Relaxed structures: Pm-3m LiTl(100) on Pm-3m TiIr3(100)

5 cells of LiTl(100) on 4 of TiIr3(100), with [02-1] along [010]; the film is strained by +0.2% and +0.2% in the plane and +0.0% along its normal. The learned potential PET-MAD placed the film on the substrate, for up to three pairs of terminations. DFT then relaxed up to 6 Å on each side of the interface, with the rest of the substrate held and the rest of the film rigid, and the same atoms of each slab alone.

The interface (36 Ir, 20 Li, 12 Ti and 20 Tl atoms), relaxed in r2SCAN+rVV10:
88
Lattice="7.6816 0 0 0 7.6816 0 0 0 38.4" pbc="T T F"
Ir 1.925 1.917 7.592
Ir 5.765 1.917 7.592
Ir 1.925 5.758 7.592
Ir 5.765 5.758 7.592
Ti 0.004 -0.001 7.697
Ti 3.844 -0.001 7.697
Ti 0.004 3.84 7.697
Ti 3.844 3.84 7.697
Ir 1.922 -0.001 9.489
Ir 5.763 -0.001 9.489
Ir 0.003 1.917 9.488
Ir 3.844 1.917 9.488
Ir 1.922 3.84 9.489
Ir 5.763 3.84 9.489
Ir 0.003 5.758 9.488
Ir 3.844 5.758 9.488
Ir 1.919 1.919 11.411
Ir 5.76 1.919 11.411
Ir 1.919 5.76 11.411
Ir 5.76 5.76 11.411
Ti 3.838 0 11.472
Ti 7.679 0 11.472
Ti 3.838 3.841 11.472
Ti 7.679 3.841 11.472
Ir 3.842 1.92 13.325
Ir 7.676 1.92 13.325
Ir 1.918 3.845 13.325
Ir 5.759 3.841 13.329
Ir 3.841 5.76 13.333
Ir 7.68 5.761 13.331
Ir 1.919 7.678 13.328
Ir 5.759 7.677 13.33
Ti 3.84 3.836 15.239
Ti 7.671 7.679 15.246
Ir 1.919 1.926 15.282
Ir 5.754 1.919 15.284
Ti 7.669 3.846 15.253
Ir 1.92 5.758 15.286
Ir 5.76 5.751 15.297
Ti 3.851 7.672 15.26
Ir 1.906 0.032 17.083
Ir 5.772 0.003 17.126
Ir 0.003 1.925 17.105
Ir 3.833 1.925 17.104
Ir 1.909 3.829 17.108
Ir 3.845 5.741 17.127
Ir 7.676 5.761 17.135
Ir 5.753 3.832 17.159
Li 3.882 0.019 18.785
Li 7.657 0.015 18.901
Li 1.836 1.915 18.922
Li 0.024 3.84 18.923
Li 3.787 3.784 18.91
Tl 1.946 5.946 19.276
Tl 5.841 1.93 19.388
Tl 5.737 5.726 19.432
Tl 3.208 1.19 21.081
Tl 1.832 3.737 21.129
Li 0.206 1.583 21.604
Li 4.96 3.697 21.75
Li 5.6 7.605 21.678
Li 7.424 5.395 21.917
Li 2.848 6.32 22.089
Tl 3.696 1.223 24.038
Tl 6.768 2.76 24.038
Tl 2.159 4.296 24.038
Tl 5.232 5.832 24.038
Tl 0.623 7.369 24.038
Li 6 0.455 25.753
Li 1.391 1.991 25.753
Li 4.464 3.528 25.753
Li 7.537 5.064 25.753
Li 2.928 6.6 25.753
Tl 3.688 1.219 27.457
Tl 6.761 2.755 27.457
Tl 2.152 4.292 27.457
Tl 5.225 5.828 27.457
Tl 0.616 7.364 27.457
Li 5.996 0.452 29.022
Li 1.387 1.988 29.022
Li 4.459 3.524 29.022
Li 7.532 5.061 29.022
Li 2.923 6.597 29.022
Tl 3.686 1.214 30.89
Tl 6.758 2.751 30.89
Tl 2.149 4.287 30.89
Tl 5.222 5.823 30.89
Tl 0.613 7.36 30.89

The strained slab of Pm-3m LiTl(100) alone (20 Li and 20 Tl atoms), relaxed in r2SCAN+rVV10:
40
Lattice="7.6816 0 0 0 7.6816 0 0 0 25.6" pbc="T T F"
Li 5.962 0.47 6.292
Li 1.353 2.007 6.292
Li 4.425 3.543 6.292
Li 7.498 5.079 6.293
Li 2.889 6.616 6.293
Tl 3.657 1.239 7.998
Tl 6.73 2.775 7.998
Tl 2.121 4.311 7.998
Tl 5.194 5.848 7.998
Tl 0.585 7.384 7.998
Li 5.962 0.47 9.96
Li 1.353 2.006 9.96
Li 4.425 3.542 9.96
Li 7.498 5.079 9.96
Li 2.889 6.615 9.96
Tl 3.658 1.238 11.787
Tl 6.731 2.774 11.787
Tl 2.122 4.311 11.787
Tl 5.194 5.847 11.787
Tl 0.586 7.383 11.787
Li 5.963 0.47 13.503
Li 1.354 2.006 13.503
Li 4.426 3.543 13.503
Li 7.499 5.079 13.503
Li 2.89 6.615 13.503
Tl 3.651 1.234 15.206
Tl 6.723 2.77 15.206
Tl 2.114 4.306 15.206
Tl 5.187 5.843 15.206
Tl 0.578 7.379 15.206
Li 5.958 0.467 16.772
Li 1.349 2.003 16.772
Li 4.422 3.539 16.772
Li 7.494 5.076 16.772
Li 2.885 6.612 16.772
Tl 3.648 1.229 18.64
Tl 6.721 2.766 18.64
Tl 2.112 4.302 18.64
Tl 5.184 5.838 18.64
Tl 0.575 7.375 18.64

The interface (36 Ir, 20 Li, 12 Ti and 20 Tl atoms), relaxed in r2SCAN+rVV10:
88
Lattice="7.6816 0 0 0 7.6816 0 0 0 38.4" pbc="T T F"
Ir 0.002 1.923 7.62
Ir 3.843 1.923 7.62
Ir 1.926 3.839 7.62
Ir 5.767 3.839 7.62
Ir 0.002 5.763 7.62
Ir 3.843 5.763 7.62
Ir 1.926 7.68 7.62
Ir 5.767 7.68 7.62
Ti 0.002 0.002 9.446
Ti 3.843 0.002 9.446
Ir 1.921 1.919 9.425
Ir 5.762 1.919 9.425
Ti 0.002 3.843 9.446
Ti 3.843 3.843 9.446
Ir 1.921 5.76 9.425
Ir 5.762 5.76 9.425
Ir 1.921 0 11.37
Ir 5.762 0 11.37
Ir 0.002 1.92 11.37
Ir 3.842 1.92 11.37
Ir 1.921 3.841 11.37
Ir 5.762 3.841 11.37
Ir 0.002 5.761 11.37
Ir 3.842 5.761 11.37
Ti 3.841 3.835 13.248
Ti 0.001 0 13.254
Ti 3.842 0.002 13.256
Ir 1.917 1.914 13.272
Ir 5.767 1.913 13.273
Ti 0.002 3.84 13.254
Ir 1.918 5.767 13.272
Ir 5.765 5.77 13.271
Ir 1.921 0.001 15.231
Ir 5.764 0.002 15.232
Ir 0.001 1.911 15.233
Ir 3.842 1.911 15.226
Ir 1.919 3.833 15.225
Ir 5.762 3.842 15.22
Ir 0 5.769 15.229
Ir 3.841 5.76 15.215
Ti 0.004 3.842 16.924
Ti 3.835 3.835 16.917
Ti 0.006 0.002 16.977
Ti 3.837 7.675 16.955
Ir 1.955 1.936 17.189
Ir 5.74 1.941 17.167
Ir 1.93 5.733 17.16
Ir 5.748 5.727 17.163
Li 5.701 3.83 19.138
Li 7.661 5.706 19.097
Li 1.988 3.963 19.213
Li 3.914 5.678 19.242
Li 3.773 1.933 19.27
Tl 5.677 7.644 19.329
Tl 0.067 2.167 19.371
Tl 1.999 7.502 19.406
Tl 3.8 3.837 21.425
Tl 6.439 5.149 21.482
Li 7.619 7.668 21.541
Li 6.126 2.247 21.684
Li 1.621 2.259 21.764
Li 1.574 5.541 21.761
Li 3.936 7.55 21.908
Tl 1.55 0.599 24.086
Tl 4.623 2.136 24.086
Tl 0.014 3.672 24.086
Tl 3.087 5.208 24.086
Tl 6.159 6.745 24.086
Li 6.927 1.367 25.801
Li 2.319 2.904 25.801
Li 5.391 4.44 25.801
Li 0.782 5.976 25.801
Li 3.855 7.513 25.801
Tl 1.543 0.595 27.505
Tl 4.615 2.131 27.505
Tl 0.006 3.668 27.505
Tl 3.079 5.204 27.505
Tl 6.152 6.74 27.505
Li 6.923 1.364 29.07
Li 2.314 2.901 29.07
Li 5.387 4.437 29.07
Li 0.778 5.973 29.07
Li 3.85 7.51 29.07
Tl 1.54 0.591 30.939
Tl 4.613 2.127 30.939
Tl 0.004 3.663 30.939
Tl 3.077 5.2 30.939
Tl 6.149 6.736 30.939

The interface (36 Ir, 20 Li, 12 Ti and 20 Tl atoms), relaxed in r2SCAN+rVV10:
88
Lattice="7.6816 0 0 0 7.6816 0 0 0 38.4" pbc="T T F"
Ir 1.925 1.917 7.463
Ir 5.765 1.917 7.463
Ir 1.925 5.758 7.463
Ir 5.765 5.758 7.463
Ti 0.004 -0.001 7.568
Ti 3.844 -0.001 7.568
Ti 0.004 3.84 7.568
Ti 3.844 3.84 7.568
Ir 1.922 -0.001 9.361
Ir 5.763 -0.001 9.361
Ir 0.003 1.917 9.359
Ir 3.844 1.917 9.359
Ir 1.922 3.84 9.361
Ir 5.763 3.84 9.361
Ir 0.003 5.758 9.359
Ir 3.844 5.758 9.359
Ti 3.838 0 11.344
Ti 7.679 0 11.344
Ir 1.919 1.919 11.283
Ir 5.76 1.919 11.283
Ti 3.838 3.841 11.344
Ti 7.679 3.841 11.344
Ir 1.919 5.76 11.283
Ir 5.76 5.76 11.283
Ir 1.916 0.003 13.187
Ir 5.763 0.008 13.201
Ir 0.001 1.92 13.202
Ir 3.844 1.919 13.201
Ir 1.915 3.836 13.19
Ir 5.763 3.839 13.201
Ir 3.844 5.764 13.19
Ir 7.674 5.765 13.183
Ti 3.839 0.019 15.125
Ti 3.894 3.84 15.092
Ti 7.681 3.819 15.13
Ir 1.869 5.766 15.133
Ti 7.67 0.015 15.16
Ir 1.915 1.899 15.164
Ir 5.791 1.921 15.177
Ir 5.777 5.801 15.16
Ir 1.98 3.845 16.916
Ir 3.783 5.754 16.886
Ir 3.841 1.937 16.971
Ir 5.742 3.892 16.985
Ir 0.009 5.73 16.99
Ir 1.949 7.658 16.988
Ir 5.735 7.676 17.037
Ir 0.021 1.953 17.052
Tl 7.599 7.455 19.143
Tl 5.7 2.315 19.224
Tl 0.716 4.041 19.236
Tl 2.702 1.266 19.347
Tl 4.913 5.683 19.264
Li 2.16 6.349 20.589
Li 3.646 3.489 20.873
Li 5.189 0.245 21.055
Li 0.382 1.878 21.108
Li 6.691 4.881 21.279
Tl 2.802 1.078 22.76
Tl 1.386 4.195 22.817
Tl 4.33 5.693 22.831
Tl 5.835 2.557 22.868
Tl 7.502 7.211 22.888
Li 5.146 0.306 24.732
Li 0.537 1.842 24.732
Li 3.609 3.378 24.732
Li 6.682 4.915 24.732
Li 2.073 6.451 24.732
Tl 2.841 1.074 26.447
Tl 5.914 2.61 26.447
Tl 1.305 4.146 26.447
Tl 4.378 5.683 26.447
Tl 7.45 7.219 26.447
Li 5.144 0.306 28.104
Li 0.535 1.843 28.104
Li 3.607 3.379 28.104
Li 6.68 4.915 28.104
Li 2.071 6.452 28.104
Tl 2.832 1.072 29.813
Tl 5.904 2.608 29.813
Tl 1.296 4.145 29.813
Tl 4.368 5.681 29.813
Tl 7.441 7.217 29.813
Li 5.134 0.303 31.277
Li 0.525 1.839 31.277
Li 3.597 3.376 31.277
Li 6.67 4.912 31.277
Li 2.061 6.448 31.277

The strained slab of Pm-3m LiTl(100) alone (20 Li and 20 Tl atoms), relaxed in r2SCAN+rVV10:
40
Lattice="7.6816 0 0 0 7.6816 0 0 0 25.6" pbc="T T F"
Tl 2.851 1.121 6.588
Tl 5.93 2.659 6.591
Tl 1.312 4.188 6.588
Tl 4.395 5.729 6.586
Tl 7.459 7.263 6.591
Li 5.158 0.353 8.42
Li 0.549 1.887 8.425
Li 3.622 3.425 8.417
Li 6.695 4.961 8.43
Li 2.086 6.497 8.414
Tl 2.856 1.12 10.232
Tl 5.926 2.654 10.234
Tl 1.321 4.197 10.232
Tl 4.388 5.728 10.232
Tl 7.466 7.268 10.233
Li 5.162 0.354 12.107
Li 0.553 1.89 12.107
Li 3.626 3.426 12.107
Li 6.698 4.963 12.107
Li 2.089 6.499 12.107
Tl 2.857 1.122 13.822
Tl 5.93 2.658 13.822
Tl 1.321 4.194 13.822
Tl 4.394 5.731 13.822
Tl 7.466 7.267 13.822
Li 5.16 0.354 15.479
Li 0.551 1.891 15.479
Li 3.624 3.427 15.479
Li 6.696 4.963 15.479
Li 2.087 6.5 15.479
Tl 2.848 1.12 17.188
Tl 5.921 2.656 17.188
Tl 1.312 4.193 17.188
Tl 4.384 5.729 17.188
Tl 7.457 7.265 17.188
Li 5.15 0.351 18.652
Li 0.541 1.887 18.652
Li 3.614 3.424 18.652
Li 6.686 4.96 18.652
Li 2.077 6.496 18.652
